Relaxed structures: I41/a HfGeO4(001) on P42/mnm SnO2(100)

2 cells of HfGeO4(001) on 3 of SnO2(100), with [100] along [010]; the film is strained by −0.8% and −1.9% in the plane and +1.3% along its normal. The learned potential PET-MAD placed the film on the substrate, for up to three pairs of terminations. DFT then relaxed up to 6 Å on each side of the interface, with the rest of the substrate held and the rest of the film rigid, and the same atoms of each slab alone.

The interface (14 Ge, 14 Hf, 104 O and 24 Sn atoms), relaxed in r2SCAN+rVV10:
156
Lattice="0 4.7519 0 -9.6145 0 0 0 0 51.2" pbc="T T F"
O -6.41 1.725 6.743
O -3.206 1.725 6.743
O -0.001 1.725 6.743
Sn -8.013 2.321 7.777
Sn -4.808 2.321 7.777
Sn -1.603 2.321 7.777
O -6.41 3.425 8.636
O -3.205 3.425 8.636
O 0 3.425 8.636
O -8.013 0.973 9.294
O -4.809 0.973 9.294
O -1.604 0.973 9.294
Sn -6.411 0.005 10.179
Sn -3.206 0.005 10.179
Sn -0.001 0.005 10.179
O -8.013 3.822 11.086
O -4.809 3.822 11.086
O -1.604 3.822 11.086
O -6.41 1.451 11.638
O -3.205 1.451 11.638
O 0 1.451 11.638
Sn -8.012 2.376 12.551
Sn -4.807 2.376 12.551
Sn -1.602 2.376 12.551
O -6.41 3.3 13.474
O -3.205 3.3 13.474
O 0 3.3 13.474
O -8.012 0.923 14.003
O -4.807 0.923 14.003
O -1.602 0.923 14.003
Sn -6.41 0 14.927
Sn -3.205 0 14.927
Sn 0 0 14.927
O -8.012 3.828 15.85
O -4.807 3.828 15.85
O -1.602 3.828 15.85
O -6.41 1.452 16.379
O -3.205 1.452 16.379
O 0 1.452 16.379
Sn -8.012 2.376 17.303
Sn -4.807 2.376 17.303
Sn -1.602 2.376 17.303
O -6.41 3.3 18.226
O -3.205 3.3 18.226
O 0 3.3 18.226
O -8.012 0.923 18.755
O -4.807 0.923 18.755
O -1.602 0.923 18.755
Sn -6.41 0 19.679
Sn -3.205 0 19.679
Sn 0 0 19.679
O -1.594 3.807 20.547
O -7.995 3.816 20.579
O -4.836 3.801 20.581
O -9.607 1.424 21.169
O -6.41 1.45 21.159
O -3.211 1.394 21.178
Sn -1.584 2.42 22.023
Sn -4.838 2.345 22.073
Sn -7.989 2.405 22.074
O -3.254 3.4 22.722
O -9.558 3.413 22.862
O -6.406 3.338 23.087
O -7.967 1.019 23.566
O -1.666 1.143 23.59
O -4.814 1.003 23.702
Sn -3.182 4.604 24.282
Sn -0.075 0.102 24.35
Sn -6.397 4.702 24.665
O -1.572 3.663 24.886
O -4.638 3.709 25.36
O -8.221 4.497 25.629
O -5.826 0.448 26.677
O -0.721 0.519 26.668
O -7.615 2.641 26.794
O -2.912 2.607 26.776
Hf -4.287 3.835 27.546
Ge -1.822 1.533 27.584
Hf -8.977 3.932 27.606
Ge -6.706 1.542 27.72
O -3.081 0.538 28.362
O -0.596 2.471 28.45
O -5.364 2.374 28.484
O -7.925 0.622 28.575
O -0.583 0.036 29.382
O -7.92 3.033 29.42
O -3.145 3 29.407
O -5.398 4.746 29.362
Ge -1.853 3.887 30.201
Hf -9.075 1.526 30.294
Hf -4.254 1.503 30.273
Ge -6.651 3.905 30.279
O -2.691 0.401 31.108
O -5.814 2.614 31.136
O -1.017 2.642 31.132
O -7.501 0.414 31.162
O -5.098 0.394 32.037
O -0.283 0.417 32.056
O -8.227 2.625 32.055
O -3.431 2.607 32.062
Hf -6.662 1.515 32.91
Hf -1.855 1.515 32.91
Ge -9.066 3.891 32.94
Ge -4.259 3.891 32.94
O -5.545 3.051 33.802
O -0.738 3.051 33.802
O -7.778 4.729 33.802
O -2.97 4.729 33.802
O -5.543 0.673 34.685
O -0.736 0.673 34.685
O -7.78 2.355 34.685
O -2.972 2.355 34.685
Ge -9.066 1.514 35.549
Ge -4.258 1.514 35.549
Hf -6.662 3.89 35.579
Hf -1.854 3.89 35.579
O -8.241 0.248 36.444
O -3.434 0.248 36.444
O -5.081 2.783 36.444
O -0.274 2.783 36.444
O -5.838 0.247 37.339
O -1.031 0.247 37.339
O -7.485 2.784 37.34
O -2.678 2.784 37.34
Ge -6.663 1.515 38.234
Ge -1.855 1.515 38.234
Hf -9.066 3.891 38.204
Hf -4.258 3.891 38.204
O -7.949 0.675 39.096
O -3.141 0.675 39.096
O -5.374 2.353 39.096
O -0.567 2.353 39.096
O -7.951 3.053 40.005
O -3.144 3.053 40.005
O -5.37 4.73 40.005
O -0.563 4.73 40.005
Hf -9.065 1.514 40.884
Hf -4.257 1.514 40.884
Ge -6.661 3.89 40.862
Ge -1.853 3.89 40.862
O -7.499 0.43 41.706
O -2.692 0.43 41.706
O -5.823 2.599 41.705
O -1.016 2.599 41.705
O -5.127 0.355 42.722
O -0.32 0.355 42.722
O -8.196 2.672 42.723
O -3.388 2.672 42.723
Hf -6.662 1.513 43.436
Hf -1.854 1.513 43.436
Ge -9.065 3.889 43.694
Ge -4.258 3.889 43.694
O -7.835 0.171 44.434
O -3.028 0.171 44.434
O -5.488 2.857 44.433
O -0.681 2.857 44.433

The strained slab of I41/a HfGeO4(001) alone (14 Ge, 14 Hf and 56 O atoms), relaxed in r2SCAN+rVV10:
84
Lattice="0 4.7519 0 -9.6145 0 0 0 0 32" pbc="T T F"
O -5.618 0.308 7.134
O -0.811 0.308 7.133
O -7.706 2.745 7.133
O -2.899 2.745 7.133
Ge -6.662 1.527 7.872
Ge -1.855 1.527 7.872
Hf -9.066 3.902 8.12
Hf -4.258 3.902 8.12
O -7.88 0.657 8.846
O -3.073 0.657 8.846
O -5.444 2.396 8.846
O -0.637 2.396 8.846
O -7.978 3.07 9.862
O -3.171 3.07 9.862
O -5.347 4.734 9.862
O -0.54 4.734 9.862
Hf -9.067 1.527 10.704
Hf -4.259 1.527 10.704
Ge -6.663 3.903 10.68
Ge -1.855 3.903 10.68
O -7.498 0.429 11.558
O -2.691 0.429 11.558
O -5.827 2.625 11.559
O -1.02 2.624 11.559
O -5.092 0.423 12.487
O -0.285 0.423 12.487
O -8.234 2.63 12.487
O -3.427 2.63 12.487
Hf -6.663 1.526 13.341
Hf -1.856 1.526 13.341
Ge -9.068 3.902 13.371
Ge -4.26 3.902 13.371
O -5.546 3.062 14.233
O -0.739 3.062 14.233
O -7.779 4.741 14.233
O -2.971 4.741 14.233
O -5.544 0.684 15.117
O -0.737 0.684 15.117
O -7.781 2.366 15.117
O -2.974 2.366 15.117
Ge -9.067 1.526 15.981
Ge -4.259 1.526 15.981
Hf -6.663 3.901 16.011
Hf -1.855 3.901 16.011
O -8.242 0.259 16.875
O -3.435 0.259 16.875
O -5.082 2.794 16.875
O -0.275 2.794 16.875
O -5.839 0.259 17.771
O -1.032 0.259 17.771
O -7.486 2.795 17.771
O -2.679 2.795 17.771
Hf -9.067 3.902 18.636
Hf -4.26 3.902 18.636
Ge -6.664 1.526 18.665
Ge -1.857 1.526 18.665
O -7.95 0.686 19.527
O -3.142 0.686 19.527
O -5.375 2.365 19.527
O -0.568 2.365 19.527
O -7.952 3.064 20.436
O -3.145 3.064 20.436
O -5.372 4.741 20.436
O -0.564 4.741 20.436
Hf -9.066 1.525 21.316
Hf -4.259 1.525 21.316
Ge -6.662 3.902 21.293
Ge -1.855 3.902 21.293
O -7.5 0.441 22.137
O -2.693 0.441 22.137
O -5.824 2.61 22.137
O -1.017 2.61 22.137
O -5.128 0.366 23.154
O -0.321 0.366 23.154
O -8.197 2.684 23.154
O -3.39 2.684 23.154
Hf -6.663 1.524 23.867
Hf -1.855 1.524 23.867
Ge -9.066 3.9 24.125
Ge -4.259 3.9 24.125
O -7.836 0.183 24.865
O -3.029 0.183 24.865
O -5.49 2.868 24.864
O -0.682 2.868 24.864
